Relaxed structures: amorphous Al40.5Si33.5Y26 oxide

A learned potential made each cell by melting and quenching, and set its density. DFT then relaxed only the atoms.

A cell of the glass (Al12O50Si10Y8), relaxed in r2SCAN:
80
Lattice="10.1518 0 0 0 10.1518 0 0 0 10.1518" pbc="T T T"
Al 3.767 6.051 0.249
Si 3.099 1.08 0.263
O 5.254 7.191 0.508
O 3.921 2.412 0.898
O 7.797 5.23 0.892
O 9.728 0.629 0.993
O 0.562 6.65 1.096
Al 8.109 1.238 1.302
O 2.166 0.382 1.356
Y 8.921 8.247 1.565
O 0.649 4.048 1.742
O 3.228 5.993 1.996
Si 0.744 0.356 2.119
O 8.233 2.763 2.102
Al 1.513 5.533 2.151
Al 7.342 4.256 2.295
O 7.541 10.042 2.333
Al 4.6 2.88 2.525
O 5.613 4.331 2.53
O 5.56 1.471 2.833
O 0.321 9.128 2.851
O 7.696 7.172 2.976
Y 5.044 6.811 3.162
Si 6.233 0.1 3.259
O 0.775 1.439 3.301
O 5.218 8.998 3.374
O 3.317 2.938 3.719
Y 9.943 3.279 3.678
O 8.167 4.738 3.785
O 0.833 5.667 3.774
Si 7.898 6.267 4.297
O 2.809 0.318 4.594
O 6.586 0.223 4.905
Si 2.929 1.916 4.88
O 8.905 1.607 4.974
O 6.449 6.414 4.968
Si 0.556 6.498 5.135
O 4.02 7.317 5.238
Y 0.554 0.069 5.286
O 9.103 6.597 5.33
O 1.222 7.972 5.346
Y 4.452 9.501 5.544
Si 7.892 0.697 5.815
O 1.617 2.324 5.752
O 4.212 1.794 5.99
O 1.455 5.744 6.257
O 8.718 9.53 6.302
O 5.527 4.115 6.415
Al 2.612 7.305 6.375
Y 5.401 6.183 6.846
Si 4.572 3.022 7.012
O 7.333 1.311 7.194
O 2.971 8.916 7.162
O 0.502 0.797 7.541
Al 1.438 2.272 7.648
O 3.143 3.615 7.568
O 3.36 6.291 7.669
Al 1.911 5.103 7.96
O 0.639 3.742 8.137
O 5.331 8.325 8.251
O 5.13 2.446 8.451
Al 6.902 2.221 8.603
O 6.797 6.363 8.644
Y 9.016 9.986 8.561
O 0.629 6.236 8.728
Al 3.654 8.733 8.77
O 7.691 3.728 8.929
O 2.408 1.978 9.234
Al 3.681 3.441 9.491
Si 6.272 7.707 9.461
Al 6.717 4.951 9.685
O 0.17 8.643 9.706
O 7.549 1.175 9.818
O 4.969 4.719 9.823
O 2.529 4.824 9.781
Si 1.06 7.336 9.823
O 2.695 7.592 9.839
O 3.997 10.107 9.75
O 7.56 8.531 9.911
Y 9.819 4.466 9.959

A cell of the glass (Al12O50Si10Y8), relaxed in r2SCAN:
80
Lattice="10.1518 0 0 0 10.1518 0 0 0 10.1518" pbc="T T T"
O 4.37 2.817 0.03
O 7.928 8.729 0.022
O 7.484 3.743 0.121
Si 7.892 5.273 0.108
O 4.027 9.327 0.138
O 9.471 5.638 0.198
Al 0.904 4.821 0.273
O 0.99 3.112 0.849
Y 6.389 2.197 1.041
O 4.507 6.002 1.306
O 2.327 0.935 1.415
O 7.192 5.993 1.442
O 5.982 8.194 1.537
O 2.329 8.098 1.741
Al 3.229 9.59 1.69
Y 3.448 4.137 1.832
O 1.458 5.614 1.874
Si 1.197 1.971 1.975
Si 5.796 6.645 1.996
Y 8.131 8.757 2.161
O 7.538 0.679 2.308
O 5.068 2.868 2.65
Si 1.361 7.088 2.559
O 10.13 1.209 2.662
O 9.964 7.575 2.727
O 4.453 9.975 2.809
O 1.926 2.861 3.19
Al 8.593 1.519 3.424
O 8.029 3.161 3.366
O 5.575 6.588 3.604
O 1.836 6.93 4.129
O 6.628 8.82 4.1
Si 5.26 9.68 4.147
O 3.462 4.612 4.196
O 7.888 5.666 4.332
Al 5.141 2.6 4.359
Si 2.487 3.403 4.625
Si 7.625 4.088 4.641
Al 6.887 7.117 4.84
O 5.56 0.954 4.877
Y 9.934 6.332 4.886
O 6.144 3.756 5.143
O 8.614 0.927 5.164
O 3.506 2.227 5.163
Y 3.81 6.629 5.219
O 4.148 9.076 5.222
O 8.5 7.916 5.277
O 1.357 3.852 5.661
O 8.719 3.771 5.816
Al 3.77 0.564 5.999
Al 8.371 9.489 6.008
O 5.92 6.711 6.251
Al 8.635 2.19 6.509
O 2.125 0.324 6.591
O 10.132 6.652 6.975
O 2.672 6.283 7.072
O 7.054 9.504 7.166
O 9.749 9.492 7.178
O 0.113 1.924 7.274
Al 1.271 3.302 7.331
Si 0.807 0.374 7.52
O 4.746 0.761 7.473
O 7.276 1.914 7.523
Si 1.261 6.155 7.813
Si 6.352 0.645 7.856
O 2.813 2.872 7.991
Al 6.007 6.382 7.977
O 0.786 4.648 8.342
O 4.837 5.223 8.457
O 7.552 6.101 8.839
Y 9.231 7.749 8.816
O 5.407 7.767 8.873
O 1.251 0.246 9.037
Al 3.805 3.974 8.952
O 1.264 7.131 9.128
Y 3.278 1.018 9.272
O 6.207 0.498 9.507
Y 3.483 7.06 9.75
O 2.68 4.917 9.957
Al 6.028 8.92 10.037

A cell of the glass (Al12O50Si10Y8), relaxed in r2SCAN:
80
Lattice="10.1518 0 0 0 10.1518 0 0 0 10.1518" pbc="T T T"
Y 2.942 0.368 0.157
O 0.705 10.039 0.164
O 6.011 2.037 0.364
O 0.448 7.345 0.462
O 4.943 9.706 0.847
Si 7.423 2.54 0.902
O 4.361 5.832 0.935
O 0.41 4.695 1.002
O 2.477 2.424 1.108
Si 7.603 7.362 1.434
O 8.209 1.23 1.531
O 8.186 8.829 1.79
Al 0.32 6.242 1.852
O 8.675 6.263 1.94
O 7.359 3.764 1.952
Si 4.592 6.759 2.235
O 6.155 7.269 2.195
O 3.595 8.019 2.314
Si 7.882 0.04 2.593
O 3.309 0.566 2.556
Al 4.704 9.582 2.643
Si 2.494 1.949 2.667
O 6.376 0.085 3.2
O 0.97 1.628 3.171
O 1.161 6.264 3.375
O 3.054 3.065 3.749
Al 7.339 3.765 3.71
O 4.402 5.975 3.658
O 8.806 0.237 3.926
O 5.978 2.781 4.343
Y 0.614 3.712 4.394
O 4.35 9.063 4.357
O 8.696 2.979 4.467
Y 2.319 7.743 4.505
Al 0.291 0.68 4.568
O 7.204 5.378 4.554
Al 4.369 3.097 4.962
Al 5.538 5.854 4.959
O 0.736 9.194 5.193
Y 7.263 1.14 5.414
O 0.95 1.873 5.673
O 9.873 5.334 5.762
Si 4.939 8.73 5.803
Al 8.254 5.968 5.918
O 5.759 7.3 5.882
O 4.901 4.557 5.994
O 3.754 1.875 6.173
O 8.497 7.658 6.344
O 1.821 4.152 6.386
O 6.003 9.751 6.434
Al 9.698 8.931 6.537
O 3.547 8.415 6.57
O 8.925 0.381 6.693
O 1.727 6.785 6.738
Si 0.897 5.398 6.911
Al 1.951 2.455 7.002
O 6.021 2.503 7.348
O 7.46 5.3 7.343
Al 6.026 4.294 7.441
Si 4.517 1.921 7.665
Al 3.049 7.4 7.949
Y 6.947 8.065 8.03
O 3.366 2.849 8.324
O 9.978 8.725 8.307
O 0.286 5.121 8.375
O 0.961 2.163 8.463
O 4.553 0.617 8.628
O 4.854 7.305 8.689
Y 9.323 0.923 8.931
O 2.998 5.743 8.877
O 5.507 4.719 9.033
O 2.341 8.533 9.126
O 7.303 9.929 9.106
Si 4.524 5.893 9.464
Si 0.782 8.558 9.633
Y 1.834 3.9 9.708
Al 5.892 0.438 9.847
O 8.383 2.938 9.777
Y 8.772 5.123 9.841
O 7.482 7.033 9.988

A cell of the glass (Al12O50Si10Y8), relaxed in r2SCAN:
80
Lattice="10.1518 0 0 0 10.1518 0 0 0 10.1518" pbc="T T T"
O 0.973 8.957 0.151
O 5.113 5.761 0.267
O 8.452 2.287 0.577
O 4.042 2.478 0.557
O 1.271 2.105 0.688
O 8.156 5.336 0.709
Al 9.992 3.08 0.828
O 1.834 4.892 0.823
Si 7.63 0.885 0.884
Y 2.074 7.174 1.193
Si 10.139 9.112 1.425
O 8.829 10.043 1.435
O 9.646 7.585 1.733
Si 5.247 6.205 1.821
Al 8.211 6.577 1.923
O 6.468 0.795 2.046
O 6.551 7.217 2.028
O 4.043 7.313 2.079
O 0.176 3.871 2.424
Si 1.752 4.459 2.405
Y 4.787 2.523 2.518
O 1.126 9.374 2.585
O 3.539 0.531 2.729
O 5.136 4.929 2.815
Y 5.217 9.07 2.846
O 2.84 3.51 3.094
O 1.919 5.873 3.162
Si 2.201 0.047 3.529
O 8.41 5.774 3.481
O 8.144 2.672 3.64
Al 9.038 4.086 3.656
O 1.369 1.074 4.412
O 2.891 8.963 4.39
O 6.53 9.117 4.51
O 5.39 1.999 4.647
Y 3.67 5.085 4.647
Y 7.596 0.912 4.666
O 4.789 7.165 4.815
O 9.723 4.688 5.195
Al 8.762 6.227 5.18
Si 3.543 8.007 5.504
O 9.218 0.081 5.842
O 2.571 6.777 5.905
Al 6.108 8.073 5.913
Al 0.522 1.016 5.958
O 2.42 3.585 5.989
O 7.204 6.48 6.021
O 9.837 7.304 5.953
Si 5.585 2.518 6.159
O 5.512 4.155 6.168
Al 0.727 4.031 6.331
O 4.394 8.823 6.583
O 7.021 1.943 6.657
O 10.071 2.551 6.711
Al 1.13 6.962 6.907
O 1.861 0.813 7.081
O 4.498 1.873 7.199
Al 2.795 2.294 7.17
Al 6.454 5.307 7.16
O 6.822 8.931 7.299
O 1.022 5.292 7.541
Y 8.963 8.692 7.578
O 1.205 8.438 7.753
O 5.19 6.248 7.855
Y 8.519 2.087 8.274
O 7.655 4.523 8.252
Y 5.174 9.934 8.402
O 9.798 0.38 8.596
Al 1.353 9.928 8.664
O 2.424 3.145 8.751
O 9.052 6.75 8.781
Al 1.72 4.788 9.135
O 2.825 6.269 9.227
Si 4.438 6.665 9.211
Si 8.666 5.311 9.325
O 2.86 0.57 9.351
O 9.956 4.161 9.5
O 6.993 0.595 9.571
O 4.537 8.234 9.559
Si 2.681 2.031 10.041

A cell of the glass (Al13O50Si10Y7), relaxed in r2SCAN:
80
Lattice="10.1146 0 0 0 10.1146 0 0 0 10.1146" pbc="T T T"
O 0.179 9.868 0.04
O 9.291 2.269 0.15
O 1.693 3.279 0.124
O 9.657 4.729 0.542
O 1.925 5.936 0.465
Si 0.301 6.221 0.538
O 2.41 8.618 0.691
Al 6.155 5.742 0.813
O 4.392 5.976 0.902
O 2.26 0.933 1.033
Si 1.266 9.747 1.187
O 6.313 2.16 1.291
Al 3.041 7.058 1.294
Al 2.056 2.533 1.7
O 0.049 6.999 1.879
O 4.603 0.193 2.126
O 6.66 6.997 2.117
Y 8.565 3.026 2.247
O 3.673 3.101 2.177
O 6.746 4.594 2.188
Y 6.856 9.242 2.242
Al 4.943 1.882 2.412
O 0.792 9.745 2.7
O 8.327 0.982 2.775
O 0.736 3 2.767
O 3.218 7.587 2.983
Si 6.987 5.856 3.277
Al 3.974 9.196 3.364
Al 9.566 7.158 3.522
O 8.525 8.577 3.511
O 8.525 5.743 3.702
Al 9.473 10.052 3.658
O 5.588 8.89 4.035
O 5.353 2.245 4.116
O 2.305 5.137 4.09
Y 4.291 4.3 4.271
Al 1.274 3.67 4.356
Al 2.315 6.891 4.41
O 5.963 5.729 4.513
O 0.72 7.378 4.645
O 3.13 9.801 4.734
O 2.586 2.64 4.937
O 9.816 0.412 5.284
O 10.027 3.829 5.347
Al 2.712 1.076 5.706
O 3.538 7.094 5.73
Si 5.484 2.128 5.772
O 6.865 1.378 6.114
Y 5.073 9.049 6.09
O 5.245 3.653 6.273
O 4.379 1.116 6.449
Si 0.133 0.12 6.787
Al 9.481 4.459 6.819
O 1.632 0.665 7.033
O 9.115 6.174 7.041
O 7.872 3.807 7.213
Si 3.169 7.052 7.335
O 10.017 8.714 7.304
Al 7.805 2.066 7.385
Y 6.411 5.476 7.458
O 1.607 6.658 7.508
O 6.443 8.1 7.56
Si 0.067 7.176 7.744
O 9.176 0.974 7.786
O 3.563 8.546 7.844
O 4.094 5.852 7.985
O 0.272 3.856 8.203
O 7.038 1.773 8.946
Si 6.635 8.242 9.184
O 9.946 7.027 9.345
O 4.418 2.138 9.527
O 6.838 6.62 9.518
Al 8.886 0.549 9.553
Y 3.517 4.462 9.649
Y 3.694 10.051 9.572
Si 0.154 3.484 9.733
O 5.923 4.212 9.654
O 7.77 9.279 9.778
Si 5.952 2.554 9.858
O 5.365 8.797 10.048

A cell of the glass (Al12O50Si10Y8), relaxed in r2SCAN:
80
Lattice="10.1518 0 0 0 10.1518 0 0 0 10.1518" pbc="T T T"
O 5.195 3.807 0.001
Si 6.213 5 0.063
O 8.41 9.773 0.432
O 9.035 6.543 0.717
Si 0.845 1.893 0.863
O 5.727 9.93 0.941
Si 7.246 0.617 0.972
O 9.726 2.919 1.011
O 2.375 2.438 1.175
O 6.625 5.567 1.537
Y 9.921 8.895 1.842
O 0.587 0.694 1.886
Si 8.021 6.269 1.997
Si 4.843 9.606 2.322
O 7.823 7.785 2.446
O 3.641 8.555 2.36
O 7.457 1.246 2.463
O 4.278 0.981 2.57
Al 3.07 2.286 2.791
O 0.868 7.147 2.852
O 8.833 5.327 3.029
Y 8.865 2.944 3.171
Al 2.522 7.659 3.4
O 4.193 3.393 3.539
O 5.899 9.421 3.542
Al 0.303 5.702 3.801
Al 7.395 8.569 3.955
O 2.155 1.681 4.146
O 0.623 4.008 4.12
O 3.047 6.189 4.065
O 9.098 9.28 4.11
Y 5.607 1.497 4.421
O 7.028 3.216 4.526
Al 3.851 4.78 4.567
O 1.788 8.873 4.587
O 9.629 1.843 4.901
Al 2.436 0.27 5.175
O 7.388 7.44 5.184
Al 0.169 8.283 5.167
Al 1.063 2.682 5.332
O 0.226 6.537 5.378
Al 8.967 0.392 5.507
O 5.363 5.207 5.478
O 4.08 0.014 5.713
O 7.151 0.382 5.721
O 2.76 4.01 5.844
Si 6.446 4.009 5.823
O 1.619 1.086 6.461
O 5.366 2.92 6.489
O 9.824 9.335 6.468
O 7.504 4.563 6.88
Y 6.863 6.785 6.989
O 0.609 3.241 7.116
Y 1.201 5.477 7.121
Al 3.901 3.711 7.167
Si 6.995 0.23 7.383
Al 4.257 9.523 7.351
O 4.656 7.76 7.474
O 8.356 1.041 7.782
O 1.441 7.588 7.837
O 7.259 8.867 7.812
Al 1.644 1.987 7.921
O 3.558 5.325 7.923
O 5.498 0.536 7.96
O 3.265 2.538 8.309
O 8.757 6.883 8.29
Si 4.22 6.643 8.6
Y 9.362 9.025 8.562
O 2.995 9.679 8.593
Y 8.923 2.865 8.912
O 0.074 4.866 9.015
Si 2.139 8.351 9.084
O 5.676 6.221 9.241
O 0.719 1.564 9.369
Si 9.013 5.8 9.427
O 7.733 4.715 9.589
O 3.251 7.303 9.708
Y 4.712 1.76 9.823
O 6.984 1.792 10.035
O 0.927 8.721 10.082
